Relaxed structures from a DFT study of these cases:
- a 2-atom Ta cluster on bare wurtzite ZnO(10-10)
- a single Ta adatom on bare wurtzite ZnO(10-10)
- a 3-atom Ta cluster on bare wurtzite ZnO(10-10)

They can include metastable forms and reference structures, such as a clean host or a free molecule. Learned potentials proposed many of the starting structures, and made any amorphous part.

A slab (O64TaZn64, net moment 1 μB), relaxed in r2SCAN+rVV10 with the first 64 atoms held:
129
Lattice="12.9027 0 0 0 10.3924 0 0 0 27.8" pbc="T T F"
O 1.607 1.972 2
O 4.833 1.972 2
O 8.059 1.972 2
O 11.284 1.972 2
O 1.607 7.168 2
O 4.833 7.168 2
O 8.059 7.168 2
O 11.284 7.168 2
Zn 1.607 0.163 2.344
Zn 4.833 0.163 2.344
Zn 8.059 0.163 2.344
Zn 11.284 0.163 2.344
Zn 1.607 5.359 2.344
Zn 4.833 5.359 2.344
Zn 8.059 5.359 2.344
Zn 11.284 5.359 2.344
Zn 3.22 2.578 2.815
Zn 6.446 2.578 2.815
Zn 9.671 2.578 2.815
Zn 12.897 2.578 2.815
Zn 3.22 7.774 2.815
Zn 6.446 7.774 2.815
Zn 9.671 7.774 2.815
Zn 12.897 7.774 2.815
O 3.22 4.541 2.964
O 6.446 4.541 2.964
O 9.671 4.541 2.964
O 12.897 4.541 2.964
O 3.22 9.737 2.964
O 6.446 9.737 2.964
O 9.671 9.737 2.964
O 12.897 9.737 2.964
O 3.22 1.941 4.765
O 6.446 1.941 4.765
O 9.671 1.941 4.765
O 12.897 1.941 4.765
O 3.22 7.137 4.765
O 6.446 7.137 4.765
O 9.671 7.137 4.765
O 12.897 7.137 4.765
Zn 3.22 5.179 4.878
Zn 6.446 5.179 4.878
Zn 9.671 5.179 4.878
Zn 12.897 5.179 4.878
Zn 3.22 10.376 4.878
Zn 6.446 10.376 4.878
Zn 9.671 10.376 4.878
Zn 12.897 10.376 4.878
Zn 1.607 2.556 5.675
Zn 4.833 2.556 5.675
Zn 8.059 2.556 5.675
Zn 11.284 2.556 5.675
Zn 1.607 7.752 5.675
Zn 4.833 7.752 5.675
Zn 8.059 7.752 5.675
Zn 11.284 7.752 5.675
O 1.607 4.53 5.758
O 4.833 4.53 5.758
O 8.059 4.53 5.758
O 11.284 4.53 5.758
O 1.607 9.726 5.758
O 4.833 9.726 5.758
O 8.059 9.726 5.758
O 11.284 9.726 5.758
O 4.853 1.919 7.548
O 4.825 7.161 7.535
O 1.656 1.943 7.58
O 8.07 1.938 7.577
O 11.323 1.936 7.559
Zn 1.596 5.164 7.632
Zn 4.791 5.203 7.572
Zn 8.074 5.184 7.62
O 1.594 7.137 7.563
O 8.008 7.146 7.584
O 11.235 7.13 7.598
Zn 4.843 10.33 7.636
Zn 8.061 10.337 7.638
Zn 11.3 10.342 7.638
Zn 1.62 10.356 7.647
Zn 11.283 5.157 7.65
Zn 0.038 2.579 8.449
Zn 9.703 2.564 8.42
Zn 3.217 7.808 8.443
Zn 3.281 2.544 8.507
Zn 6.434 2.57 8.457
O 3.219 4.514 8.496
O 6.437 4.54 8.467
Zn 9.601 7.756 8.528
Zn 12.88 7.772 8.456
O 0.005 9.732 8.55
O 6.457 9.719 8.526
O 9.686 9.712 8.52
O 9.649 4.533 8.604
O 12.896 4.541 8.563
Zn 6.43 7.73 8.63
O 3.228 9.769 8.571
Zn 5.959 5.514 10.086
O 9.813 1.869 10.318
O 3.214 7.12 10.333
O 0.076 1.937 10.37
O 6.406 1.988 10.373
Zn 3.332 5.166 10.402
O 0.025 7.144 10.382
Zn 3.331 0.001 10.549
O 3.434 2.017 10.464
Zn 0.132 5.181 10.513
Zn 9.78 5.176 10.487
O 9.531 7.114 10.475
Zn 9.717 10.26 10.457
Zn 0.012 10.35 10.502
Zn 6.398 10.371 10.457
Zn 5.069 7.773 10.708
Zn 8.128 2.384 10.937
Zn 1.719 2.694 10.984
Zn 11.369 2.769 10.972
Zn 11.249 7.854 10.978
Zn 1.66 8.008 10.976
Zn 4.929 3.092 11.184
O 4.882 9.546 11.236
O 8.05 9.769 11.227
O 1.764 4.531 11.274
O 11.389 4.583 11.308
O 11.317 9.678 11.295
O 1.662 9.826 11.296
Zn 7.916 7.917 11.424
O 8.447 4.158 11.673
Ta 6.957 4.931 12.484
O 7.038 6.765 12.686
O 5.613 3.76 12.903

A slab (O64TaZn64, net moment 1 μB), relaxed in PBEsol with the first 64 atoms held:
129
Lattice="12.9027 0 0 0 10.3924 0 0 0 27.8" pbc="T T F"
O 1.607 1.972 2
O 4.833 1.972 2
O 8.059 1.972 2
O 11.284 1.972 2
O 1.607 7.168 2
O 4.833 7.168 2
O 8.059 7.168 2
O 11.284 7.168 2
Zn 1.607 0.163 2.344
Zn 4.833 0.163 2.344
Zn 8.059 0.163 2.344
Zn 11.284 0.163 2.344
Zn 1.607 5.359 2.344
Zn 4.833 5.359 2.344
Zn 8.059 5.359 2.344
Zn 11.284 5.359 2.344
Zn 3.22 2.578 2.815
Zn 6.446 2.578 2.815
Zn 9.671 2.578 2.815
Zn 12.897 2.578 2.815
Zn 3.22 7.774 2.815
Zn 6.446 7.774 2.815
Zn 9.671 7.774 2.815
Zn 12.897 7.774 2.815
O 3.22 4.541 2.964
O 6.446 4.541 2.964
O 9.671 4.541 2.964
O 12.897 4.541 2.964
O 3.22 9.737 2.964
O 6.446 9.737 2.964
O 9.671 9.737 2.964
O 12.897 9.737 2.964
O 3.22 1.941 4.765
O 6.446 1.941 4.765
O 9.671 1.941 4.765
O 12.897 1.941 4.765
O 3.22 7.137 4.765
O 6.446 7.137 4.765
O 9.671 7.137 4.765
O 12.897 7.137 4.765
Zn 3.22 5.179 4.878
Zn 6.446 5.179 4.878
Zn 9.671 5.179 4.878
Zn 12.897 5.179 4.878
Zn 3.22 10.376 4.878
Zn 6.446 10.376 4.878
Zn 9.671 10.376 4.878
Zn 12.897 10.376 4.878
Zn 1.607 2.556 5.675
Zn 4.833 2.556 5.675
Zn 8.059 2.556 5.675
Zn 11.284 2.556 5.675
Zn 1.607 7.752 5.675
Zn 4.833 7.752 5.675
Zn 8.059 7.752 5.675
Zn 11.284 7.752 5.675
O 1.607 4.53 5.758
O 4.833 4.53 5.758
O 8.059 4.53 5.758
O 11.284 4.53 5.758
O 1.607 9.726 5.758
O 4.833 9.726 5.758
O 8.059 9.726 5.758
O 11.284 9.726 5.758
O 4.824 7.167 7.543
O 1.653 1.942 7.585
O 4.851 1.923 7.556
O 8.067 1.943 7.583
O 11.32 1.934 7.566
Zn 1.592 5.162 7.634
Zn 4.786 5.209 7.572
Zn 8.079 5.185 7.622
O 1.598 7.136 7.572
O 8.012 7.149 7.591
O 11.236 7.128 7.603
Zn 4.84 10.333 7.639
Zn 8.065 10.341 7.64
Zn 11.3 10.339 7.643
Zn 1.617 10.354 7.649
Zn 11.284 5.154 7.655
Zn 9.702 2.561 8.433
Zn 3.277 2.541 8.516
Zn 0.036 2.578 8.46
Zn 6.433 2.571 8.468
O 3.223 4.515 8.515
O 6.433 4.544 8.469
Zn 3.217 7.812 8.457
Zn 9.607 7.758 8.538
Zn 12.88 7.767 8.469
O 6.458 9.733 8.537
O 9.684 9.716 8.537
O 9.648 4.532 8.619
O 12.897 4.543 8.582
Zn 6.434 7.748 8.623
O 0.005 9.73 8.563
O 3.227 9.774 8.586
Zn 5.971 5.553 10.063
O 9.796 1.865 10.343
O 0.074 1.927 10.385
O 6.405 1.994 10.394
Zn 3.286 5.173 10.402
O 0.02 7.137 10.403
O 3.225 7.12 10.36
O 3.429 2.026 10.483
Zn 0.115 5.174 10.538
Zn 9.792 5.176 10.504
O 9.53 7.107 10.488
Zn 0.012 10.341 10.518
Zn 9.701 10.252 10.483
Zn 6.413 10.373 10.475
Zn 3.324 0.003 10.566
Zn 5.07 7.807 10.71
Zn 8.124 2.436 10.94
Zn 1.707 2.708 10.989
Zn 11.365 2.761 10.976
Zn 11.243 7.874 10.979
Zn 1.655 8.013 10.981
Zn 4.923 3.086 11.199
O 1.75 4.539 11.321
O 4.884 9.572 11.262
O 8.043 9.733 11.253
O 11.312 9.692 11.323
O 1.662 9.826 11.328
O 11.38 4.568 11.35
Zn 7.886 7.878 11.407
O 8.416 4.198 11.702
Ta 6.892 4.963 12.456
O 6.988 6.782 12.727
O 5.55 3.802 12.917

A slab (O64TaZn64, net moment 1 μB), relaxed in rev-vdW-DF2 with the first 64 atoms held:
129
Lattice="12.9027 0 0 0 10.3924 0 0 0 27.8" pbc="T T F"
O 1.607 1.972 2
O 4.833 1.972 2
O 8.059 1.972 2
O 11.284 1.972 2
O 1.607 7.168 2
O 4.833 7.168 2
O 8.059 7.168 2
O 11.284 7.168 2
Zn 1.607 0.163 2.344
Zn 4.833 0.163 2.344
Zn 8.059 0.163 2.344
Zn 11.284 0.163 2.344
Zn 1.607 5.359 2.344
Zn 4.833 5.359 2.344
Zn 8.059 5.359 2.344
Zn 11.284 5.359 2.344
Zn 3.22 2.578 2.815
Zn 6.446 2.578 2.815
Zn 9.671 2.578 2.815
Zn 12.897 2.578 2.815
Zn 3.22 7.774 2.815
Zn 6.446 7.774 2.815
Zn 9.671 7.774 2.815
Zn 12.897 7.774 2.815
O 3.22 4.541 2.964
O 6.446 4.541 2.964
O 9.671 4.541 2.964
O 12.897 4.541 2.964
O 3.22 9.737 2.964
O 6.446 9.737 2.964
O 9.671 9.737 2.964
O 12.897 9.737 2.964
O 3.22 1.941 4.765
O 6.446 1.941 4.765
O 9.671 1.941 4.765
O 12.897 1.941 4.765
O 3.22 7.137 4.765
O 6.446 7.137 4.765
O 9.671 7.137 4.765
O 12.897 7.137 4.765
Zn 3.22 5.179 4.878
Zn 6.446 5.179 4.878
Zn 9.671 5.179 4.878
Zn 12.897 5.179 4.878
Zn 3.22 10.376 4.878
Zn 6.446 10.376 4.878
Zn 9.671 10.376 4.878
Zn 12.897 10.376 4.878
Zn 1.607 2.556 5.675
Zn 4.833 2.556 5.675
Zn 8.059 2.556 5.675
Zn 11.284 2.556 5.675
Zn 1.607 7.752 5.675
Zn 4.833 7.752 5.675
Zn 8.059 7.752 5.675
Zn 11.284 7.752 5.675
O 1.607 4.53 5.758
O 4.833 4.53 5.758
O 8.059 4.53 5.758
O 11.284 4.53 5.758
O 1.607 9.726 5.758
O 4.833 9.726 5.758
O 8.059 9.726 5.758
O 11.284 9.726 5.758
O 1.649 1.943 7.606
O 4.852 1.924 7.578
O 8.069 1.944 7.603
O 11.318 1.938 7.586
Zn 4.792 5.194 7.599
Zn 8.075 5.175 7.646
O 1.593 7.135 7.591
O 11.234 7.132 7.629
O 4.82 7.163 7.562
O 8.01 7.15 7.615
Zn 1.594 5.149 7.661
Zn 11.286 5.148 7.681
Zn 1.618 10.344 7.676
Zn 4.838 10.323 7.662
Zn 8.064 10.333 7.662
Zn 11.302 10.332 7.665
Zn 0.033 2.563 8.521
Zn 6.436 2.558 8.524
Zn 9.702 2.558 8.489
O 6.433 4.543 8.538
Zn 3.212 7.795 8.51
Zn 12.88 7.757 8.528
Zn 3.273 2.526 8.569
O 3.226 4.513 8.575
O 12.897 4.542 8.642
Zn 9.604 7.744 8.599
O 0.003 9.733 8.625
O 6.459 9.734 8.597
O 9.685 9.715 8.593
O 3.227 9.77 8.645
O 9.646 4.543 8.68
Zn 6.425 7.732 8.671
Zn 6.017 5.527 10.179
O 9.806 1.877 10.409
O 3.228 7.108 10.426
O 0.07 1.927 10.463
O 6.403 1.997 10.467
Zn 3.286 5.15 10.487
O 0.025 7.138 10.477
Zn 9.726 10.256 10.543
Zn 6.406 10.367 10.547
O 3.419 2.012 10.551
Zn 0.115 5.165 10.617
Zn 9.769 5.169 10.584
O 9.513 7.12 10.582
Zn 0.015 10.328 10.601
Zn 3.327 10.374 10.651
Zn 5.096 7.78 10.807
Zn 8.127 2.382 11.084
Zn 1.704 2.68 11.141
Zn 11.368 2.756 11.127
Zn 11.249 7.846 11.128
Zn 1.671 7.984 11.133
Zn 4.912 3.061 11.315
O 1.748 4.53 11.443
O 4.892 9.553 11.376
O 11.314 9.683 11.445
O 8.06 9.803 11.382
O 11.369 4.584 11.462
O 1.662 9.816 11.45
Zn 7.942 7.947 11.616
O 8.412 4.17 11.836
Ta 6.911 4.954 12.627
O 7.006 6.791 12.854
O 5.524 3.812 13.035

A slab (O64Ta2Zn64, net moment 0.1 μB), relaxed in r2SCAN+rVV10 with the first 64 atoms held:
130
Lattice="12.9027 0 0 0 10.3924 0 0 0 27.8" pbc="T T F"
O 1.607 1.972 2
O 4.833 1.972 2
O 8.059 1.972 2
O 11.284 1.972 2
O 1.607 7.168 2
O 4.833 7.168 2
O 8.059 7.168 2
O 11.284 7.168 2
Zn 1.607 0.163 2.344
Zn 4.833 0.163 2.344
Zn 8.059 0.163 2.344
Zn 11.284 0.163 2.344
Zn 1.607 5.359 2.344
Zn 4.833 5.359 2.344
Zn 8.059 5.359 2.344
Zn 11.284 5.359 2.344
Zn 3.22 2.578 2.815
Zn 6.446 2.578 2.815
Zn 9.671 2.578 2.815
Zn 12.897 2.578 2.815
Zn 3.22 7.774 2.815
Zn 6.446 7.774 2.815
Zn 9.671 7.774 2.815
Zn 12.897 7.774 2.815
O 3.22 4.541 2.964
O 6.446 4.541 2.964
O 9.671 4.541 2.964
O 12.897 4.541 2.964
O 3.22 9.737 2.964
O 6.446 9.737 2.964
O 9.671 9.737 2.964
O 12.897 9.737 2.964
O 3.22 1.941 4.765
O 6.446 1.941 4.765
O 9.671 1.941 4.765
O 12.897 1.941 4.765
O 3.22 7.137 4.765
O 6.446 7.137 4.765
O 9.671 7.137 4.765
O 12.897 7.137 4.765
Zn 3.22 5.179 4.878
Zn 6.446 5.179 4.878
Zn 9.671 5.179 4.878
Zn 12.897 5.179 4.878
Zn 3.22 10.376 4.878
Zn 6.446 10.376 4.878
Zn 9.671 10.376 4.878
Zn 12.897 10.376 4.878
Zn 1.607 2.556 5.675
Zn 4.833 2.556 5.675
Zn 8.059 2.556 5.675
Zn 11.284 2.556 5.675
Zn 1.607 7.752 5.675
Zn 4.833 7.752 5.675
Zn 8.059 7.752 5.675
Zn 11.284 7.752 5.675
O 1.607 4.53 5.758
O 4.833 4.53 5.758
O 8.059 4.53 5.758
O 11.284 4.53 5.758
O 1.607 9.726 5.758
O 4.833 9.726 5.758
O 8.059 9.726 5.758
O 11.284 9.726 5.758
O 1.601 1.887 7.527
O 11.26 1.911 7.54
O 4.782 1.936 7.608
O 8.057 1.907 7.571
Zn 4.835 5.129 7.642
Zn 8.035 5.146 7.646
Zn 1.633 5.23 7.574
Zn 11.235 5.204 7.609
O 4.86 7.107 7.561
O 8.092 7.123 7.587
O 1.596 7.21 7.595
O 11.284 7.179 7.556
Zn 1.627 10.326 7.63
Zn 8.077 10.316 7.647
Zn 4.864 10.351 7.633
Zn 11.277 10.351 7.631
Zn 12.898 2.605 8.308
Zn 6.44 2.557 8.433
O 12.896 4.545 8.388
Zn 3.269 7.761 8.443
Zn 3.133 2.546 8.512
Zn 9.665 2.553 8.456
O 3.195 4.513 8.529
Zn 6.47 7.733 8.471
Zn 9.696 7.743 8.538
Zn 12.851 7.845 8.457
O 6.427 4.517 8.599
O 9.665 4.528 8.566
O 3.233 9.723 8.557
O 6.46 9.7 8.574
O 9.709 9.716 8.592
O 0.007 9.887 8.793
O 12.834 1.953 10.188
O 12.844 6.99 10.208
Zn 0.318 5 10.272
O 3.335 6.981 10.336
Zn 3.26 0.005 10.444
O 6.451 1.9 10.366
O 9.774 1.892 10.392
Zn 2.929 4.991 10.434
O 6.458 7.072 10.412
O 9.741 7.084 10.424
O 2.937 1.951 10.453
Zn 6.389 5.098 10.541
Zn 9.679 5.123 10.519
Zn 6.51 10.315 10.51
Zn 9.713 10.311 10.5
Ta 0.07 0.06 10.808
Zn 11.224 3.195 10.809
Zn 4.735 2.519 10.86
Zn 1.616 7.509 10.866
Zn 8.114 2.685 10.974
Zn 4.855 7.945 10.978
Zn 8.101 7.856 11.021
O 1.615 9.414 11.044
O 4.715 4.398 11.343
O 8.041 4.508 11.323
O 11.441 9.527 11.287
O 8.124 9.689 11.336
O 4.829 9.766 11.302
Zn 11.372 7.378 11.546
Ta 1.045 2.933 11.911
O 0.579 1.093 12.358
Zn 12.004 5.282 12.589
Zn 3.369 3.913 12.717
O 0.219 3.802 13.25

A slab (O64Ta2Zn64), relaxed in PBEsol with the first 64 atoms held:
130
Lattice="12.9027 0 0 0 10.3924 0 0 0 27.8" pbc="T T F"
O 1.607 1.972 2
O 4.833 1.972 2
O 8.059 1.972 2
O 11.284 1.972 2
O 1.607 7.168 2
O 4.833 7.168 2
O 8.059 7.168 2
O 11.284 7.168 2
Zn 1.607 0.163 2.344
Zn 4.833 0.163 2.344
Zn 8.059 0.163 2.344
Zn 11.284 0.163 2.344
Zn 1.607 5.359 2.344
Zn 4.833 5.359 2.344
Zn 8.059 5.359 2.344
Zn 11.284 5.359 2.344
Zn 3.22 2.578 2.815
Zn 6.446 2.578 2.815
Zn 9.671 2.578 2.815
Zn 12.897 2.578 2.815
Zn 3.22 7.774 2.815
Zn 6.446 7.774 2.815
Zn 9.671 7.774 2.815
Zn 12.897 7.774 2.815
O 3.22 4.541 2.964
O 6.446 4.541 2.964
O 9.671 4.541 2.964
O 12.897 4.541 2.964
O 3.22 9.737 2.964
O 6.446 9.737 2.964
O 9.671 9.737 2.964
O 12.897 9.737 2.964
O 3.22 1.941 4.765
O 6.446 1.941 4.765
O 9.671 1.941 4.765
O 12.897 1.941 4.765
O 3.22 7.137 4.765
O 6.446 7.137 4.765
O 9.671 7.137 4.765
O 12.897 7.137 4.765
Zn 3.22 5.179 4.878
Zn 6.446 5.179 4.878
Zn 9.671 5.179 4.878
Zn 12.897 5.179 4.878
Zn 3.22 10.376 4.878
Zn 6.446 10.376 4.878
Zn 9.671 10.376 4.878
Zn 12.897 10.376 4.878
Zn 1.607 2.556 5.675
Zn 4.833 2.556 5.675
Zn 8.059 2.556 5.675
Zn 11.284 2.556 5.675
Zn 1.607 7.752 5.675
Zn 4.833 7.752 5.675
Zn 8.059 7.752 5.675
Zn 11.284 7.752 5.675
O 1.607 4.53 5.758
O 4.833 4.53 5.758
O 8.059 4.53 5.758
O 11.284 4.53 5.758
O 1.607 9.726 5.758
O 4.833 9.726 5.758
O 8.059 9.726 5.758
O 11.284 9.726 5.758
O 1.601 1.892 7.536
O 4.785 1.937 7.616
O 8.06 1.91 7.579
O 11.266 1.912 7.551
Zn 4.844 5.129 7.64
Zn 8.025 5.147 7.643
Zn 1.627 5.226 7.578
Zn 11.238 5.201 7.612
O 4.863 7.108 7.567
O 8.088 7.125 7.594
O 1.6 7.21 7.598
O 11.277 7.181 7.564
Zn 1.631 10.332 7.627
Zn 4.868 10.351 7.636
Zn 11.265 10.351 7.63
Zn 8.072 10.318 7.65
Zn 12.899 2.616 8.319
Zn 6.444 2.562 8.446
O 12.896 4.554 8.422
Zn 3.274 7.768 8.443
Zn 3.137 2.538 8.53
Zn 9.667 2.551 8.475
O 3.198 4.509 8.523
Zn 6.47 7.734 8.488
Zn 9.688 7.751 8.547
Zn 12.851 7.827 8.457
O 6.425 4.525 8.629
O 9.661 4.531 8.568
O 3.23 9.731 8.573
O 6.458 9.703 8.592
O 9.706 9.724 8.609
O 0.01 9.877 8.811
O 12.879 1.931 10.197
O 12.849 7.002 10.228
Zn 0.329 5.003 10.318
O 3.342 6.994 10.348
O 6.452 1.909 10.386
O 9.796 1.917 10.428
Zn 2.937 5.013 10.401
O 6.461 7.07 10.439
O 9.727 7.092 10.447
Zn 3.275 0.019 10.455
O 2.937 1.96 10.489
Zn 9.603 5.139 10.491
Zn 6.506 10.326 10.528
Zn 9.708 10.333 10.517
Zn 6.386 5.098 10.577
Ta 0.062 0.038 10.791
Zn 11.249 3.238 10.801
Zn 4.737 2.546 10.857
Zn 1.626 7.538 10.853
Zn 8.119 2.689 10.992
Zn 8.091 7.897 11.03
Zn 4.866 7.966 10.984
O 1.618 9.438 11.094
O 11.437 9.518 11.296
O 4.83 9.778 11.343
O 4.684 4.414 11.384
O 8.03 4.507 11.389
O 8.124 9.722 11.374
Zn 11.365 7.344 11.544
Ta 0.947 2.884 11.961
O 0.533 1.084 12.407
Zn 12.09 5.304 12.649
Zn 3.274 3.91 12.675
O 0.208 3.765 13.349

A slab (O64Ta2Zn64), relaxed in rev-vdW-DF2 with the first 64 atoms held:
130
Lattice="12.9027 0 0 0 10.3924 0 0 0 27.8" pbc="T T F"
O 1.607 1.972 2
O 4.833 1.972 2
O 8.059 1.972 2
O 11.284 1.972 2
O 1.607 7.168 2
O 4.833 7.168 2
O 8.059 7.168 2
O 11.284 7.168 2
Zn 1.607 0.163 2.344
Zn 4.833 0.163 2.344
Zn 8.059 0.163 2.344
Zn 11.284 0.163 2.344
Zn 1.607 5.359 2.344
Zn 4.833 5.359 2.344
Zn 8.059 5.359 2.344
Zn 11.284 5.359 2.344
Zn 3.22 2.578 2.815
Zn 6.446 2.578 2.815
Zn 9.671 2.578 2.815
Zn 12.897 2.578 2.815
Zn 3.22 7.774 2.815
Zn 6.446 7.774 2.815
Zn 9.671 7.774 2.815
Zn 12.897 7.774 2.815
O 3.22 4.541 2.964
O 6.446 4.541 2.964
O 9.671 4.541 2.964
O 12.897 4.541 2.964
O 3.22 9.737 2.964
O 6.446 9.737 2.964
O 9.671 9.737 2.964
O 12.897 9.737 2.964
O 3.22 1.941 4.765
O 6.446 1.941 4.765
O 9.671 1.941 4.765
O 12.897 1.941 4.765
O 3.22 7.137 4.765
O 6.446 7.137 4.765
O 9.671 7.137 4.765
O 12.897 7.137 4.765
Zn 3.22 5.179 4.878
Zn 6.446 5.179 4.878
Zn 9.671 5.179 4.878
Zn 12.897 5.179 4.878
Zn 3.22 10.376 4.878
Zn 6.446 10.376 4.878
Zn 9.671 10.376 4.878
Zn 12.897 10.376 4.878
Zn 1.607 2.556 5.675
Zn 4.833 2.556 5.675
Zn 8.059 2.556 5.675
Zn 11.284 2.556 5.675
Zn 1.607 7.752 5.675
Zn 4.833 7.752 5.675
Zn 8.059 7.752 5.675
Zn 11.284 7.752 5.675
O 1.607 4.53 5.758
O 4.833 4.53 5.758
O 8.059 4.53 5.758
O 11.284 4.53 5.758
O 1.607 9.726 5.758
O 4.833 9.726 5.758
O 8.059 9.726 5.758
O 11.284 9.726 5.758
O 1.605 1.885 7.556
O 4.777 1.941 7.644
O 8.052 1.911 7.601
O 11.259 1.903 7.568
Zn 1.639 5.217 7.604
Zn 11.243 5.195 7.634
O 4.862 7.116 7.588
O 8.095 7.135 7.621
O 1.607 7.213 7.621
O 11.28 7.187 7.59
Zn 4.84 5.125 7.67
Zn 8.025 5.146 7.662
Zn 1.628 10.313 7.654
Zn 4.866 10.345 7.661
Zn 8.068 10.309 7.675
Zn 11.264 10.332 7.658
Zn 12.895 2.597 8.36
Zn 9.661 2.536 8.529
Zn 6.438 2.557 8.507
O -0.001 4.547 8.463
Zn 6.469 7.725 8.549
Zn 3.277 7.763 8.515
Zn 12.861 7.793 8.529
Zn 3.131 2.535 8.583
O 3.2 4.508 8.593
O 9.662 4.529 8.605
Zn 9.694 7.738 8.617
O 3.229 9.745 8.64
O 6.43 4.532 8.675
O 6.455 9.708 8.651
O 9.703 9.725 8.671
O 0.009 9.86 8.876
O 0 1.914 10.252
O 12.848 6.976 10.316
Zn 0.325 4.963 10.39
O 3.357 7 10.421
Zn 3.261 0.01 10.542
O 6.429 1.913 10.463
O 9.791 1.929 10.502
Zn 2.944 4.997 10.515
Zn 9.61 5.121 10.536
O 6.472 7.089 10.517
O 9.757 7.085 10.546
O 2.871 1.986 10.619
Zn 6.387 5.104 10.644
Zn 6.504 10.318 10.604
Zn 9.7 10.336 10.595
Ta 0.066 0.022 10.861
Zn 11.268 3.241 10.926
Zn 4.712 2.535 11.009
Zn 1.631 7.474 11.02
Zn 8.101 2.669 11.14
Zn 4.869 7.956 11.145
Zn 8.111 7.872 11.188
O 1.613 9.403 11.185
O 11.434 9.516 11.392
O 4.694 4.428 11.469
O 8.04 4.514 11.482
O 8.122 9.722 11.488
O 4.821 9.796 11.46
Zn 11.39 7.358 11.667
Ta 1.074 2.854 11.991
O 0.551 1.085 12.477
Zn 12.236 5.414 12.919
Zn 3.381 3.951 12.955
O 0.357 3.784 13.385

A slab (O64Ta3Zn64, net moment 1 μB), relaxed in r2SCAN+rVV10 with the first 64 atoms held:
131
Lattice="12.9027 0 0 0 10.3924 0 0 0 27.8" pbc="T T F"
O 1.607 1.972 2
O 4.833 1.972 2
O 8.059 1.972 2
O 11.284 1.972 2
O 1.607 7.168 2
O 4.833 7.168 2
O 8.059 7.168 2
O 11.284 7.168 2
Zn 1.607 0.163 2.344
Zn 4.833 0.163 2.344
Zn 8.059 0.163 2.344
Zn 11.284 0.163 2.344
Zn 1.607 5.359 2.344
Zn 4.833 5.359 2.344
Zn 8.059 5.359 2.344
Zn 11.284 5.359 2.344
Zn 3.22 2.578 2.815
Zn 6.446 2.578 2.815
Zn 9.671 2.578 2.815
Zn 12.897 2.578 2.815
Zn 3.22 7.774 2.815
Zn 6.446 7.774 2.815
Zn 9.671 7.774 2.815
Zn 12.897 7.774 2.815
O 3.22 4.541 2.964
O 6.446 4.541 2.964
O 9.671 4.541 2.964
O 12.897 4.541 2.964
O 3.22 9.737 2.964
O 6.446 9.737 2.964
O 9.671 9.737 2.964
O 12.897 9.737 2.964
O 3.22 1.941 4.765
O 6.446 1.941 4.765
O 9.671 1.941 4.765
O 12.897 1.941 4.765
O 3.22 7.137 4.765
O 6.446 7.137 4.765
O 9.671 7.137 4.765
O 12.897 7.137 4.765
Zn 3.22 5.179 4.878
Zn 6.446 5.179 4.878
Zn 9.671 5.179 4.878
Zn 12.897 5.179 4.878
Zn 3.22 10.376 4.878
Zn 6.446 10.376 4.878
Zn 9.671 10.376 4.878
Zn 12.897 10.376 4.878
Zn 1.607 2.556 5.675
Zn 4.833 2.556 5.675
Zn 8.059 2.556 5.675
Zn 11.284 2.556 5.675
Zn 1.607 7.752 5.675
Zn 4.833 7.752 5.675
Zn 8.059 7.752 5.675
Zn 11.284 7.752 5.675
O 1.607 4.53 5.758
O 4.833 4.53 5.758
O 8.059 4.53 5.758
O 11.284 4.53 5.758
O 1.607 9.726 5.758
O 4.833 9.726 5.758
O 8.059 9.726 5.758
O 11.284 9.726 5.758
O 1.606 1.906 7.538
O 4.858 1.886 7.522
O 8.103 1.892 7.554
O 11.245 1.901 7.599
Zn 1.633 5.205 7.627
Zn 4.846 5.223 7.589
Zn 8.037 5.181 7.616
Zn 11.343 5.218 7.571
O 8.043 7.148 7.569
O 1.585 7.182 7.595
O 4.82 7.192 7.577
O 11.314 7.178 7.567
Zn 1.593 10.331 7.663
Zn 4.812 10.306 7.664
Zn 8.064 10.311 7.652
Zn 11.236 10.315 7.657
Zn 6.463 2.528 8.394
Zn 3.237 2.553 8.369
Zn 12.894 2.555 8.442
O 0.018 4.519 8.444
O 9.705 4.558 8.367
Zn 9.657 2.608 8.489
O 3.251 4.523 8.464
O 6.437 4.523 8.498
Zn 9.681 7.588 8.546
Zn 3.185 7.801 8.526
Zn 6.457 7.804 8.485
Zn 12.893 7.765 8.597
O 9.648 9.598 8.594
O 6.459 9.772 8.63
O 12.857 9.76 8.633
O 3.184 9.779 8.658
O 3.437 2.028 10.29
O 6.479 2.005 10.329
O 6.331 7.094 10.347
O 0.208 2.065 10.351
Zn 9.969 4.762 10.353
Zn 12.628 5.009 10.353
Zn 3.545 5.098 10.369
Zn 6.189 5.152 10.425
O 9.723 6.732 10.359
O 12.74 6.979 10.397
O 3.339 7.062 10.366
Zn 12.808 0.058 10.457
Zn 9.445 9.811 10.498
Zn 6.254 0.049 10.584
Zn 3.638 0.077 10.608
Zn 7.98 3.237 10.748
Zn 4.953 3.112 10.828
Zn 4.807 8.291 10.833
O 10.82 0.869 10.913
Zn 1.823 2.849 10.962
Zn 11.471 2.994 11.146
O 1.661 4.764 11.091
Zn 8.063 7.016 11.236
Zn 11.2 7.956 11.238
Zn 1.603 6.785 11.285
O 2.505 0.388 12.236
O 6.616 0.118 12.589
Ta 1.134 9.698 12.717
Ta 11.112 0.623 12.806
O 1.554 7.942 12.772
Ta 8.145 9.592 12.766
O 7.831 7.812 12.949
O 11.339 2.384 13.043
O 9.521 0.156 13.725
O 12.63 10.347 13.796
